Relaxed structures: P63/mmc SrCuAs(0001) on I4/mmm Sr4As2O(101)

8 cells of SrCuAs(0001) on 3 of Sr4As2O(101), with [4-510] along [1-3-1]; the film is strained by +0.2% and −1.2% in the plane and +0.5% along its normal. The learned potential PET-MAD placed the film on the substrate, for up to three pairs of terminations. DFT then relaxed up to 6 Å on each side of the interface, with the rest of the substrate held and the rest of the film rigid, and the same atoms of each slab alone.

The interface (78 As, 48 Cu, 15 O and 108 Sr atoms), relaxed in r2SCAN+rVV10:
249
Lattice="-7.2583 -8.5025 0 7.2583 -8.5025 0 0 0 61.44" pbc="T T F"
Sr -2.425 -10.311 6.539
Sr 2.414 -10.311 6.539
Sr -0.005 -1.808 6.539
O -4.843 -9.693 6.722
O -0.004 -9.693 6.722
O 4.834 -9.693 6.722
Sr -4.844 -7.552 7.803
Sr -0.005 -7.552 7.803
Sr 4.833 -7.552 7.803
As -2.42 -12.968 8.428
As 2.419 -12.968 8.428
As 0 -4.466 8.428
Sr -4.84 -10.999 8.798
Sr -0.001 -10.999 8.798
Sr 4.838 -10.999 8.798
As -2.423 -8.685 9.517
As 2.416 -8.685 9.517
As -0.004 -0.183 9.517
Sr 0 -14.178 10.471
Sr -2.419 -5.675 10.471
Sr 2.42 -5.675 10.471
Sr -2.42 -11.445 11.222
O 0 -11.411 11.227
Sr 2.419 -11.445 11.222
O -2.419 -2.908 11.227
Sr -0.001 -2.942 11.222
O 2.42 -2.908 11.227
Sr -4.839 -8.79 12.008
Sr 0 -8.79 12.008
Sr 4.839 -8.79 12.008
As -4.839 -5.807 12.894
As 0 -5.807 12.894
As 4.839 -5.807 12.894
Sr 0 -12.186 13.524
Sr -2.419 -3.683 13.524
Sr 2.419 -3.683 13.524
As -2.419 -10.063 14.154
As 2.419 -10.063 14.154
As 0 -1.56 14.154
Sr 0 -15.582 15.04
Sr -2.419 -7.08 15.04
Sr 2.419 -7.08 15.04
Sr -2.419 -12.874 15.843
O 0 -12.874 15.843
Sr 2.419 -12.874 15.843
O -2.419 -4.372 15.843
Sr 0 -4.372 15.843
O 2.419 -4.372 15.843
Sr -4.839 -10.167 16.647
Sr 0 -10.167 16.647
Sr 4.839 -10.167 16.647
As -4.839 -7.184 17.532
As 0 -7.184 17.532
As 4.839 -7.184 17.532
Sr 0 -13.563 18.163
Sr -2.419 -5.06 18.163
Sr 2.419 -5.06 18.163
As -2.419 -11.44 18.793
As 2.419 -11.44 18.793
As 0 -2.937 18.793
Sr 0 -16.959 19.678
Sr -2.419 -8.456 19.678
Sr 2.419 -8.456 19.678
O 0 -14.251 20.482
Sr -4.839 -5.749 20.482
O -2.419 -5.749 20.482
Sr 0 -5.749 20.482
O 2.419 -5.749 20.482
Sr 4.839 -5.749 20.482
Sr 0 -11.544 21.286
Sr -2.419 -3.041 21.286
Sr 2.419 -3.041 21.286
As -4.839 -8.56 22.171
As 0 -8.56 22.171
As 4.839 -8.56 22.171
Sr 0 -14.94 22.802
Sr -2.419 -6.437 22.802
Sr 2.419 -6.437 22.802
As 0 -4.284 23.336
As 2.409 -12.75 23.367
As -2.411 -12.811 23.453
Sr 2.215 -9.726 24.174
Sr 0.166 -1.306 24.207
Sr -2.414 -9.743 24.465
O 0.039 -15.957 25.033
O 2.415 -7.282 25.124
Sr 4.875 -7.215 25.097
Sr -4.79 -7.035 25.061
O -2.439 -7.279 25.16
Sr -0.079 -6.983 25.17
Sr 2.459 -4.316 25.831
Sr -2.509 -4.072 25.756
Sr -0.027 -12.674 25.984
As -0.07 -9.711 26.847
As -4.735 -9.924 26.9
Sr 0.172 -16.344 27.303
As 4.926 -9.86 27.332
Sr 2.395 -7.872 27.367
As 2.426 -13.87 27.642
As -0.185 -5.077 27.572
Sr -2.525 -7.695 27.717
As -2.205 -14.237 27.833
Sr 0.477 -2.345 29.134
Sr -3.004 -11.815 29.368
Sr -2.843 -3.974 29.546
Sr 0.801 -10.46 29.711
Sr 4.665 -8.074 29.93
Sr 0.691 -14.364 30.008
Sr 0.739 -6.049 30.099
As 2.053 -8.221 31.645
Cu -4.076 -10.2 31.728
As -5.259 -8.158 31.725
As 2.033 -3.851 31.727
As -1.637 -10.281 31.767
Cu 3.262 -10.318 31.779
As 5.671 -10.324 31.82
Cu -0.461 -8.209 31.773
Cu 6.903 -8.204 31.849
Cu -4.031 -6.073 31.782
Cu 3.271 -5.963 31.81
Cu -0.473 -12.376 31.894
As 2.036 -12.395 31.879
As -1.646 -6.049 31.906
Cu -0.428 -3.912 31.853
As -1.61 -14.531 32.076
Sr -2.847 -8.172 33.907
Sr 0.827 -1.781 33.931
Sr 0.84 -14.55 33.99
Sr -2.853 -12.377 33.952
Sr 0.797 -10.28 33.955
Sr 4.443 -8.18 33.977
Sr 0.814 -6.042 33.965
Sr -2.824 -3.927 33.963
Cu -1.607 -14.54 36.089
As -0.402 -12.415 36.089
Cu 2.022 -12.414 36.089
As -4.031 -10.289 36.089
Cu -1.607 -10.289 36.089
As 3.228 -10.289 36.089
Cu 5.652 -10.289 36.089
Cu -5.236 -8.163 36.089
As -0.402 -8.164 36.089
Cu 2.022 -8.163 36.089
As 6.857 -8.164 36.089
As -4.031 -6.038 36.089
Cu -1.607 -6.037 36.089
As 3.228 -6.038 36.089
As -0.402 -3.912 36.089
Cu 2.022 -3.912 36.089
Sr 0.811 -14.54 38.227
Sr -2.818 -12.415 38.227
Sr 0.811 -10.289 38.227
Sr -2.818 -8.163 38.227
Sr 4.44 -8.163 38.227
Sr 0.811 -6.038 38.227
Sr -2.818 -3.912 38.227
Sr 0.811 -1.786 38.227
As -1.606 -14.539 40.364
Cu -0.402 -12.414 40.364
As 2.023 -12.413 40.364
Cu -4.031 -10.289 40.364
As -1.606 -10.288 40.364
Cu 3.227 -10.289 40.364
As 5.652 -10.288 40.364
As -5.235 -8.162 40.364
Cu -0.402 -8.163 40.364
As 2.023 -8.162 40.364
Cu 6.856 -8.163 40.364
Cu -4.031 -6.037 40.364
As -1.606 -6.036 40.364
Cu 3.227 -6.037 40.364
Cu -0.402 -3.912 40.364
As 2.023 -3.911 40.364
Sr 0.811 -14.539 42.503
Sr -2.819 -12.414 42.503
Sr 0.811 -10.288 42.503
Sr -2.819 -8.162 42.503
Sr 4.44 -8.162 42.503
Sr 0.811 -6.037 42.503
Sr -2.819 -3.911 42.503
Sr 0.81 -1.785 42.503
Cu -1.607 -14.54 44.642
As -0.402 -12.415 44.641
Cu 2.022 -12.414 44.642
As -4.031 -10.289 44.641
Cu -1.607 -10.289 44.642
As 3.228 -10.289 44.641
Cu 5.652 -10.289 44.642
Cu -5.236 -8.163 44.642
As -0.402 -8.164 44.641
Cu 2.022 -8.163 44.642
As 6.857 -8.164 44.641
As -4.031 -6.038 44.641
Cu -1.607 -6.037 44.642
As 3.228 -6.038 44.641
As -0.402 -3.912 44.641
Cu 2.022 -3.912 44.642
Sr 0.811 -14.54 46.779
Sr -2.818 -12.415 46.779
Sr 0.811 -10.289 46.779
Sr -2.818 -8.163 46.779
Sr 4.44 -8.163 46.779
Sr 0.811 -6.038 46.779
Sr -2.818 -3.912 46.779
Sr 0.811 -1.786 46.779
As -1.606 -14.539 48.917
Cu -0.402 -12.414 48.917
As 2.023 -12.413 48.917
Cu -4.031 -10.289 48.917
As -1.606 -10.288 48.917
Cu 3.227 -10.289 48.917
As 5.652 -10.288 48.917
As -5.235 -8.162 48.917
Cu -0.402 -8.163 48.917
As 2.023 -8.162 48.917
Cu 6.856 -8.163 48.917
Cu -4.031 -6.037 48.917
As -1.606 -6.036 48.917
Cu 3.227 -6.037 48.917
Cu -0.402 -3.912 48.917
As 2.023 -3.911 48.917
Sr -2.83 -12.414 51.021
Sr -2.83 -8.163 51.021
Sr 4.428 -8.163 51.021
Sr -2.83 -3.911 51.021
Sr 0.825 -14.538 51.052
Sr 0.825 -10.287 51.052
Sr 0.825 -6.036 51.052
Sr 0.825 -1.785 51.052
Cu -1.545 -14.54 53.1
As -0.391 -12.414 53.096
Cu -1.545 -10.289 53.1
Cu 5.713 -10.289 53.1
As -0.391 -8.163 53.096
As 6.868 -8.163 53.096
Cu -1.545 -6.038 53.1
As -0.391 -3.912 53.096
Cu 1.966 -12.416 53.232
Cu -5.292 -8.165 53.232
Cu 1.966 -8.165 53.232
Cu 1.966 -3.913 53.232
As -4.059 -10.29 53.256
As 3.2 -10.29 53.256
As -4.059 -6.038 53.256
As 3.2 -6.038 53.256
Sr -2.745 -12.413 54.94
Sr -2.745 -8.162 54.94
Sr 4.513 -8.162 54.94
Sr -2.745 -3.91 54.94

The strained slab of P63/mmc SrCuAs(0001) alone (48 As, 48 Cu and 48 Sr atoms), relaxed in r2SCAN+rVV10:
144
Lattice="-7.2583 -8.5025 0 7.2583 -8.5025 0 0 0 38.4" pbc="T T F"
Sr 0.713 -14.539 6.725
Sr 0.713 -10.288 6.725
Sr 0.713 -6.037 6.725
Sr 0.713 -1.786 6.725
As 2.044 -12.415 8.414
Cu -3.99 -10.29 8.427
Cu 3.268 -10.29 8.427
As -5.214 -8.163 8.413
As 2.044 -8.163 8.414
Cu -3.99 -6.038 8.427
Cu 3.268 -6.038 8.427
As 2.044 -3.912 8.413
As -1.62 -14.54 8.626
Cu -0.47 -12.415 8.562
As -1.62 -10.289 8.626
As 5.638 -10.289 8.626
Cu -0.47 -8.164 8.562
Cu 6.788 -8.164 8.561
As -1.62 -6.038 8.626
Cu -0.47 -3.912 8.562
Sr -2.844 -12.414 10.624
Sr -2.844 -8.163 10.624
Sr 4.414 -8.163 10.624
Sr -2.844 -3.912 10.624
Sr 0.821 -14.54 10.659
Sr 0.821 -10.289 10.659
Sr 0.821 -6.037 10.659
Sr 0.821 -1.786 10.659
Cu -1.611 -14.54 12.787
As -0.405 -12.415 12.786
Cu 2.019 -12.414 12.787
As -4.035 -10.289 12.786
Cu -1.611 -10.289 12.787
As 3.224 -10.289 12.786
Cu 5.648 -10.289 12.787
Cu -5.24 -8.163 12.787
As -0.405 -8.164 12.786
Cu 2.018 -8.163 12.787
As 6.853 -8.164 12.786
As -4.035 -6.038 12.786
Cu -1.611 -6.037 12.787
As 3.224 -6.038 12.786
As -0.405 -3.913 12.786
Cu 2.018 -3.912 12.787
Sr 0.807 -14.54 14.924
Sr -2.822 -12.415 14.924
Sr 0.807 -10.289 14.924
Sr -2.822 -8.163 14.924
Sr 4.436 -8.164 14.924
Sr 0.807 -6.038 14.924
Sr -2.822 -3.912 14.924
Sr 0.807 -1.787 14.924
As -1.61 -14.539 17.062
Cu -0.406 -12.414 17.062
As 2.02 -12.413 17.062
Cu -4.035 -10.289 17.062
As -1.61 -10.288 17.062
Cu 3.224 -10.289 17.062
As 5.649 -10.288 17.062
As -5.239 -8.162 17.062
Cu -0.406 -8.163 17.062
As 2.02 -8.162 17.062
Cu 6.853 -8.163 17.062
Cu -4.035 -6.037 17.062
As -1.61 -6.036 17.062
Cu 3.224 -6.037 17.062
Cu -0.406 -3.912 17.062
As 2.02 -3.911 17.062
Sr 0.807 -14.539 19.2
Sr -2.822 -12.414 19.2
Sr 0.807 -10.288 19.2
Sr -2.822 -8.162 19.2
Sr 4.436 -8.162 19.2
Sr 0.807 -6.037 19.2
Sr -2.822 -3.911 19.2
Sr 0.807 -1.786 19.2
Cu -1.611 -14.54 21.339
As -0.405 -12.415 21.339
Cu 2.019 -12.414 21.339
As -4.035 -10.289 21.339
Cu -1.611 -10.289 21.339
As 3.224 -10.289 21.339
Cu 5.648 -10.289 21.339
Cu -5.24 -8.163 21.339
As -0.405 -8.164 21.339
Cu 2.018 -8.163 21.339
As 6.853 -8.164 21.339
As -4.035 -6.038 21.339
Cu -1.611 -6.037 21.339
As 3.224 -6.038 21.339
As -0.405 -3.913 21.339
Cu 2.018 -3.912 21.339
Sr 0.807 -14.54 23.477
Sr -2.822 -12.415 23.477
Sr 0.807 -10.289 23.477
Sr -2.822 -8.163 23.477
Sr 4.436 -8.164 23.477
Sr 0.807 -6.038 23.477
Sr -2.822 -3.912 23.477
Sr 0.807 -1.787 23.477
As -1.61 -14.539 25.614
Cu -0.406 -12.414 25.614
As 2.02 -12.413 25.614
Cu -4.035 -10.289 25.614
As -1.61 -10.288 25.614
Cu 3.224 -10.289 25.614
As 5.649 -10.288 25.614
As -5.239 -8.162 25.614
Cu -0.406 -8.163 25.614
As 2.02 -8.162 25.614
Cu 6.853 -8.163 25.614
Cu -4.035 -6.037 25.614
As -1.61 -6.036 25.614
Cu 3.224 -6.037 25.614
Cu -0.406 -3.912 25.614
As 2.02 -3.911 25.614
Sr 0.821 -14.539 27.749
Sr -2.834 -12.414 27.718
Sr 0.821 -10.287 27.749
Sr -2.834 -8.163 27.718
Sr 4.424 -8.163 27.718
Sr 0.821 -6.036 27.749
Sr -2.834 -3.911 27.718
Sr 0.821 -1.785 27.749
Cu -1.549 -14.54 29.797
As -0.394 -12.414 29.794
Cu -1.549 -10.289 29.797
Cu 5.71 -10.289 29.797
As -0.394 -8.163 29.794
As 6.864 -8.163 29.794
Cu -1.549 -6.038 29.797
As -0.394 -3.912 29.794
Cu 1.962 -12.416 29.93
Cu -5.296 -8.165 29.93
Cu 1.962 -8.165 29.93
Cu 1.962 -3.913 29.93
As -4.062 -10.29 29.954
As 3.196 -10.29 29.954
As -4.062 -6.038 29.954
As 3.196 -6.038 29.954
Sr -2.749 -12.413 31.638
Sr -2.749 -8.162 31.638
Sr 4.509 -8.162 31.638
Sr -2.749 -3.911 31.638

The interface (78 As, 48 Cu, 15 O and 108 Sr atoms), relaxed in r2SCAN+rVV10:
249
Lattice="-7.2583 -8.5025 0 7.2583 -8.5025 0 0 0 61.44" pbc="T T F"
Sr -4.855 -7.41 6.613
Sr -0.016 -7.41 6.613
Sr 4.822 -7.41 6.613
As -2.419 -13.131 7.316
As 2.42 -13.131 7.316
Sr -4.838 -11.178 7.322
Sr 0.001 -11.178 7.322
Sr 4.84 -11.178 7.322
As 0.001 -4.629 7.316
As -2.431 -8.751 8.096
As 2.408 -8.751 8.096
As -0.012 -0.249 8.096
Sr -0.003 -14.252 9.254
Sr -2.422 -5.749 9.254
Sr 2.417 -5.749 9.254
O -0.001 -11.417 9.817
O -2.421 -2.914 9.817
O 2.418 -2.914 9.817
Sr -2.42 -11.475 9.875
Sr 2.418 -11.475 9.875
Sr -0.001 -2.972 9.875
Sr -4.842 -8.875 10.637
Sr -0.003 -8.875 10.637
Sr 4.836 -8.875 10.637
As -4.839 -5.807 11.565
As 0 -5.807 11.565
As 4.839 -5.807 11.565
Sr 0 -12.186 12.195
Sr -2.419 -3.683 12.195
Sr 2.419 -3.683 12.195
As -2.419 -10.063 12.826
As 2.419 -10.063 12.826
As 0 -1.56 12.826
Sr 0 -15.582 13.711
Sr -2.419 -7.08 13.711
Sr 2.419 -7.08 13.711
Sr -2.419 -12.874 14.515
O 0 -12.874 14.515
Sr 2.419 -12.874 14.515
O -2.419 -4.372 14.515
Sr 0 -4.372 14.515
O 2.419 -4.372 14.515
Sr -4.839 -10.167 15.319
Sr 0 -10.167 15.319
Sr 4.839 -10.167 15.319
As -4.839 -7.184 16.204
As 0 -7.184 16.204
As 4.839 -7.184 16.204
Sr 0 -13.563 16.834
Sr -2.419 -5.06 16.834
Sr 2.419 -5.06 16.834
As -2.419 -11.44 17.465
As 2.419 -11.44 17.465
As 0 -2.937 17.465
Sr 0 -16.959 18.35
Sr -2.419 -8.456 18.35
Sr 2.419 -8.456 18.35
O 0 -14.251 19.154
Sr -4.839 -5.749 19.154
O -2.419 -5.749 19.154
Sr 0 -5.749 19.154
O 2.419 -5.749 19.154
Sr 4.839 -5.749 19.154
Sr 0 -11.544 19.957
Sr -2.419 -3.041 19.957
Sr 2.419 -3.041 19.957
As -4.839 -8.56 20.843
As 0 -8.56 20.843
As 4.839 -8.56 20.843
Sr 0 -14.94 21.473
Sr -2.419 -6.437 21.473
Sr 2.419 -6.437 21.473
As -2.419 -12.816 22.103
As 2.419 -12.816 22.103
As 0 -4.314 22.103
Sr -2.419 -9.833 22.989
Sr 2.419 -9.833 22.989
Sr 0 -1.331 22.989
Sr -0.033 -7.126 23.734
O 0.028 -15.585 23.835
Sr -4.786 -7.114 23.775
Sr 4.825 -7.163 23.894
O -2.418 -7.029 23.869
O 2.398 -7.015 23.856
Sr -0.033 -13.01 24.387
Sr -2.308 -4.474 24.595
Sr 2.409 -4.424 24.574
As 0.002 -9.957 25.092
As 4.837 -9.981 25.299
As -4.708 -9.963 25.547
Sr 0.375 -16.263 26.202
Sr 2.052 -7.595 26.221
Sr -2.445 -7.667 26.366
As 4.812 -5.636 26.741
As 2.425 -14.066 26.813
Sr 2.244 -11.011 26.819
As -0.077 -5.564 26.758
Sr -1.986 -11.047 27.134
Sr 0.124 -2.595 27.628
Sr 4.754 -8.421 27.853
O 2.342 -9.004 28.141
O -0.263 -0.351 28.182
O -1.973 -8.987 28.3
Sr -0.169 -7.84 29.331
Sr 3.289 -5.231 29.588
Sr 0.016 -15.654 29.748
Sr -3.81 -9.319 29.697
Sr -3.73 -5.215 29.725
Sr 3.115 -9.614 30.22
As -2.647 -11.606 31.523
As 4.651 -7.339 31.495
Cu -1.405 -13.655 31.632
Cu 5.892 -9.504 31.622
Cu 2.159 -3.083 31.583
Cu -1.438 -9.529 31.741
As -2.568 -7.34 31.704
Cu -1.344 -5.238 31.669
As 1.008 -5.224 31.705
As -2.563 -3.136 31.71
As -6.232 -9.455 31.769
Cu -5.001 -7.331 31.799
Cu 2.15 -7.317 31.796
As 1.031 -13.718 31.863
Cu 2.178 -11.666 31.922
As 0.926 -9.474 32.048
Sr 3.43 -5.2 33.823
Sr -0.174 -3.099 33.816
Sr -0.216 -15.865 33.861
Sr -0.253 -11.632 33.889
Sr -3.818 -9.501 33.858
Sr 3.459 -9.477 33.93
Sr -0.222 -7.31 33.895
Sr -3.786 -5.233 33.905
As -1.406 -13.729 36.004
Cu 1.018 -13.728 36.004
Cu -2.611 -11.602 36.004
As 2.223 -11.603 36.004
Cu -6.241 -9.476 36.004
As -1.406 -9.477 36.004
Cu 1.018 -9.476 36.004
As 5.852 -9.477 36.004
As -5.035 -7.352 36.004
Cu -2.611 -7.351 36.004
As 2.223 -7.352 36.004
Cu 4.647 -7.351 36.004
As -1.406 -5.226 36.004
Cu 1.018 -5.225 36.004
Cu -2.611 -3.1 36.004
As 2.223 -3.1 36.004
Sr -0.194 -15.854 38.142
Sr -0.194 -11.603 38.142
Sr -3.823 -9.477 38.142
Sr 3.435 -9.477 38.142
Sr -0.194 -7.351 38.142
Sr -3.823 -5.226 38.142
Sr 3.435 -5.226 38.142
Sr -0.194 -3.1 38.142
Cu -1.406 -13.728 40.279
As 1.019 -13.727 40.279
As -2.61 -11.601 40.279
Cu 2.223 -11.602 40.279
As -6.24 -9.476 40.279
Cu -1.406 -9.477 40.279
As 1.019 -9.476 40.279
Cu 5.852 -9.477 40.279
Cu -5.036 -7.351 40.279
Cu 2.223 -7.351 40.279
As -2.61 -7.35 40.279
As 4.648 -7.35 40.279
Cu -1.406 -5.225 40.279
As 1.019 -5.224 40.279
As -2.61 -3.099 40.279
Cu 2.223 -3.1 40.279
Sr -0.194 -15.853 42.418
Sr -0.194 -11.602 42.418
Sr -3.823 -9.476 42.418
Sr 3.435 -9.476 42.418
Sr -0.194 -7.35 42.418
Sr -3.823 -5.225 42.418
Sr 3.435 -5.225 42.418
Sr -0.194 -3.099 42.418
As -1.406 -13.729 44.556
Cu 1.018 -13.728 44.557
Cu -2.611 -11.602 44.557
As 2.223 -11.603 44.556
Cu -6.241 -9.476 44.557
As -1.406 -9.477 44.556
Cu 1.018 -9.476 44.557
As 5.852 -9.477 44.556
As -5.035 -7.352 44.556
Cu -2.611 -7.351 44.557
As 2.223 -7.352 44.556
Cu 4.647 -7.351 44.557
As -1.406 -5.226 44.556
Cu 1.018 -5.225 44.557
Cu -2.611 -3.1 44.557
As 2.223 -3.1 44.556
Sr -0.194 -15.854 46.694
Sr -0.194 -11.603 46.694
Sr -3.823 -9.477 46.694
Sr 3.435 -9.477 46.694
Sr -0.194 -7.351 46.694
Sr -3.823 -5.226 46.694
Sr 3.435 -5.226 46.694
Sr -0.194 -3.1 46.694
Cu -1.406 -13.728 48.832
As 1.019 -13.727 48.832
As -2.61 -11.601 48.832
Cu 2.223 -11.602 48.832
As -6.24 -9.476 48.832
Cu -1.406 -9.477 48.832
As 1.019 -9.476 48.832
Cu 5.852 -9.477 48.832
Cu -5.036 -7.351 48.832
Cu 2.223 -7.351 48.832
As -2.61 -7.35 48.832
As 4.648 -7.35 48.832
Cu -1.406 -5.225 48.832
As 1.019 -5.224 48.832
As -2.61 -3.099 48.832
Cu 2.223 -3.1 48.832
Sr -0.206 -15.853 50.936
Sr -0.206 -11.602 50.936
Sr -0.206 -7.351 50.936
Sr -0.206 -3.099 50.936
Sr -3.809 -9.475 50.967
Sr 3.449 -9.475 50.967
Sr -3.809 -5.224 50.967
Sr 3.449 -5.224 50.967
Cu 1.08 -13.728 53.015
As 2.234 -11.602 53.011
Cu -6.179 -9.477 53.015
Cu 1.08 -9.477 53.015
As -5.024 -7.351 53.011
As 2.234 -7.351 53.011
Cu 1.08 -5.226 53.015
As 2.234 -3.1 53.011
Cu -2.668 -11.604 53.147
Cu 4.59 -11.604 53.147
Cu -2.668 -7.353 53.147
Cu 4.59 -7.353 53.147
As -1.434 -13.729 53.171
As -1.434 -9.478 53.171
As 5.824 -9.478 53.171
As -1.434 -5.226 53.171
Sr -0.121 -15.852 54.855
Sr -0.121 -11.601 54.855
Sr -0.121 -7.35 54.855
Sr -0.121 -3.099 54.855
